Relaxed structures: R-3m TlErS2(0001) on F-43m GaAs(111)B

4 cells of TlErS2(0001) on 4 of GaAs(111)B, with [2-1-10] along [10-1]; the film is strained by +1.3% and +1.3% in the plane and −0.8% along its normal. The learned potential PET-MAD placed the film on the substrate, for up to three pairs of terminations. DFT then relaxed up to 6 Å on each side of the interface, with the rest of the substrate held and the rest of the film rigid, and the same atoms of each slab alone.

The interface (28 As, 12 Er, 28 Ga, 24 S and 12 Tl atoms), relaxed in r2SCAN+rVV10:
104
Lattice="7.9899 0 0 -3.9949 6.9194 0 0 0 57.6" pbc="T T F"
Ga 3.992 2.481 6.986
Ga -2.154 5.673 6.986
Ga 2.153 5.671 6.982
As -0.003 0.291 7.07
As -1.746 3.308 7.068
As 1.741 3.31 7.067
As 0 6.915 7.13
Ga 1.993 3.455 9.548
Ga 0.002 0.004 9.551
Ga -1.991 3.454 9.551
Ga 0.003 6.918 9.626
As 1.993 1.155 10.415
As 6.001 1.155 10.416
As 0.002 4.604 10.415
As 3.996 4.611 10.405
Ga 1.998 1.153 12.852
Ga 5.992 1.153 12.852
Ga 0 4.613 12.852
Ga 3.995 4.613 12.852
As 0 2.307 13.668
As 3.995 2.307 13.668
As -1.998 5.766 13.668
As 1.998 5.766 13.668
Ga 0 2.307 16.114
Ga 3.995 2.307 16.114
Ga -1.998 5.766 16.114
Ga 1.998 5.766 16.114
As 0 0 16.93
As 3.995 0 16.93
As -1.997 3.46 16.93
As 1.997 3.46 16.93
Ga 0 0 19.376
Ga 3.995 0 19.376
Ga -1.997 3.46 19.376
Ga 1.997 3.46 19.376
As 1.998 1.153 20.192
As 5.992 1.153 20.192
As 0 4.613 20.192
As 3.995 4.613 20.192
Ga 1.998 1.153 22.638
Ga 5.992 1.153 22.638
Ga 0 4.613 22.638
Ga 3.995 4.613 22.638
As -2.003 5.769 23.393
As 0.018 2.312 23.477
As 3.978 2.316 23.451
As 2.001 5.747 23.478
Ga -2.06 5.8 25.81
Ga -0.072 2.209 25.945
Ga 4 2.301 25.906
Ga 2.043 5.873 25.945
As 3.948 0.013 26.719
As 5.955 3.49 26.719
As 2.004 3.454 26.818
As -3.949 6.891 26.922
Tl -0.457 4.874 28.676
Tl 5.949 1.175 28.778
Ga 2.062 3.418 29.356
S 3.792 2.419 30.836
S 0.202 2.385 30.851
S 2.026 5.545 30.851
S -2.041 5.786 30.869
Er -2.007 3.506 32.205
Er -3.975 6.903 32.225
Er -0.049 6.897 32.205
Er 1.987 3.461 32.586
S 5.975 1.158 33.578
S 2.003 1.074 33.811
S 4.062 4.64 33.811
S -0.077 4.652 33.797
Tl -0.004 2.305 35.998
Tl 3.991 2.305 35.998
Tl -2.001 5.765 35.998
Tl 1.994 5.765 35.998
S 1.994 3.453 38.251
S 5.989 3.453 38.251
S -0.003 6.913 38.251
S 3.992 6.913 38.251
Er 1.993 1.148 39.706
Er 5.988 1.148 39.706
Er -0.004 4.608 39.706
Er 3.991 4.608 39.706
S -0.004 2.3 41.165
S 3.991 2.3 41.165
S -2.001 5.76 41.165
S 1.994 5.76 41.165
Tl 1.994 3.458 43.406
Tl 5.989 3.458 43.406
Tl -0.004 6.918 43.406
Tl 3.991 6.918 43.406
S 5.948 1.168 45.628
S -0.044 4.628 45.628
S 2.023 1.128 45.653
S 4.02 4.588 45.653
Er 0.007 2.292 47.093
Er 2.004 5.752 47.093
Er 3.971 2.31 47.181
Er -2.021 5.77 47.181
S 7.948 0.015 48.592
S 1.956 3.474 48.592
S -1.964 3.43 48.664
S 0.033 6.89 48.664
Tl 6.084 1.088 50.518
Tl 0.092 4.548 50.518

The strained slab of R-3m TlErS2(0001) alone (12 Er, 24 S and 12 Tl atoms), relaxed in r2SCAN+rVV10:
48
Lattice="7.9899 0 0 -3.9949 6.9194 0 0 0 35.84" pbc="T T F"
Tl 5.902 1.202 7.193
Tl -0.091 4.662 7.193
S -0.033 2.322 9.022
S 1.965 5.781 9.022
S 4.028 2.284 9.086
S -1.965 5.744 9.086
Er 3.988 0 10.541
Er 2.018 3.444 10.48
Er 5.985 3.46 10.541
Er -3.974 6.904 10.48
S 6.029 1.129 11.981
S 1.974 1.163 11.958
S 0.036 4.588 11.981
S 3.972 4.623 11.958
Tl 0.009 2.298 14.216
Tl 4.004 2.298 14.216
Tl -1.989 5.758 14.216
Tl 2.006 5.758 14.216
S -1.988 3.446 16.468
S 2.007 3.446 16.468
S -3.986 6.906 16.468
S 0.009 6.906 16.468
Er 2.006 1.141 17.923
Er 6.001 1.141 17.923
Er 0.009 4.601 17.923
Er 4.003 4.601 17.923
S 0.009 2.293 19.382
S 4.004 2.293 19.382
S -1.989 5.753 19.382
S 2.006 5.753 19.382
Tl -1.989 3.451 21.623
Tl 2.006 3.451 21.623
Tl -3.986 6.911 21.623
Tl 0.009 6.911 21.623
S 5.961 1.161 23.846
S -0.031 4.621 23.846
S 2.035 1.121 23.87
S 4.033 4.581 23.87
Er 0.02 2.285 25.311
Er 2.017 5.745 25.311
Er 3.984 2.303 25.398
Er -2.009 5.763 25.398
S 7.961 0.008 26.809
S 1.968 3.467 26.809
S -1.952 3.424 26.881
S 0.046 6.883 26.881
Tl 6.097 1.081 28.735
Tl 0.105 4.541 28.735

The interface (28 As, 12 Er, 28 Ga, 24 S and 12 Tl atoms), relaxed in r2SCAN+rVV10:
104
Lattice="7.9899 0 0 -3.9949 6.9194 0 0 0 60.48" pbc="T T F"
As -2.003 5.761 6.91
Ga -2.003 3.704 8.468
Ga -3.782 6.794 8.476
Ga -0.223 6.79 8.478
As 5.984 1.148 8.996
Ga 1.994 3.463 9.351
As 1.994 1.129 9.616
As -0.03 4.619 9.616
As 4.017 4.624 9.619
Ga 5.992 1.155 11.714
Ga 1.997 1.166 12.037
Ga 0.011 4.606 12.037
Ga 3.985 4.607 12.041
As 0 2.307 12.772
As 3.995 2.307 12.772
As -1.998 5.766 12.772
As 1.998 5.766 12.772
Ga 0 2.307 15.218
Ga 3.995 2.307 15.218
Ga -1.998 5.766 15.218
Ga 1.998 5.766 15.218
As 0 0 16.034
As 3.995 0 16.034
As -1.997 3.46 16.034
As 1.997 3.46 16.034
Ga 0 0 18.48
Ga 3.995 0 18.48
Ga -1.997 3.46 18.48
Ga 1.997 3.46 18.48
As 1.998 1.153 19.296
As 5.992 1.153 19.296
As 0 4.613 19.296
As 3.995 4.613 19.296
Ga 1.998 1.153 21.742
Ga 5.992 1.153 21.742
Ga 0 4.613 21.742
Ga 3.995 4.613 21.742
As 0 2.307 22.557
As 3.995 2.307 22.557
As -1.998 5.766 22.557
As 1.998 5.766 22.557
Ga -0.009 2.284 25.009
Ga 3.986 2.309 25.023
Ga -2.014 5.773 25.01
Ga 2.01 5.78 25.009
As -1.98 3.47 25.838
As 1.961 3.477 25.832
As -0.002 6.895 25.838
As 3.995 6.916 25.809
Ga 4 0.493 28.23
Ga 2.43 3.202 28.215
Ga 5.562 3.2 28.23
Ga 3.999 6.91 28.244
As 1.932 1.122 29.311
As 6.068 1.104 29.319
As 3.983 4.674 29.311
Tl 4.076 2.239 31.93
Tl -1.853 5.661 31.965
S -1.81 3.327 33.868
S 2.232 3.3 33.936
S -3.737 6.747 33.904
S 0.188 6.789 33.868
Er 6.23 0.993 35.278
Er 0.23 4.456 35.293
Er 2.206 1.01 35.351
Er 4.203 4.468 35.351
S 4.247 2.137 36.81
S 0.191 2.167 36.788
S -1.754 5.602 36.816
S 2.193 5.635 36.788
Tl -1.784 3.314 38.987
Tl 2.211 3.314 38.987
Tl -3.781 6.774 38.987
Tl 0.214 6.774 38.987
S 2.212 1.002 41.24
S 6.207 1.002 41.24
S 0.214 4.462 41.24
S 4.209 4.462 41.24
Er 0.213 2.157 42.695
Er 4.208 2.157 42.695
Er -1.784 5.617 42.695
Er 2.211 5.617 42.695
S -1.784 3.31 44.154
S 2.211 3.31 44.154
S -3.781 6.769 44.154
S 0.213 6.769 44.154
Tl 2.211 1.008 46.395
Tl 6.206 1.008 46.395
Tl 0.214 4.467 46.395
Tl 4.209 4.467 46.395
S 0.242 2.137 48.642
S 4.168 2.177 48.617
S -1.824 5.637 48.617
S 2.24 5.597 48.642
Er -1.773 3.301 50.082
Er 0.224 6.761 50.082
Er 2.191 3.319 50.17
Er -3.801 6.779 50.17
S 6.168 1.024 51.581
S 0.175 4.483 51.581
S 2.248 0.98 51.653
S 4.245 4.44 51.653
Tl 4.304 2.097 53.507
Tl -1.688 5.557 53.507
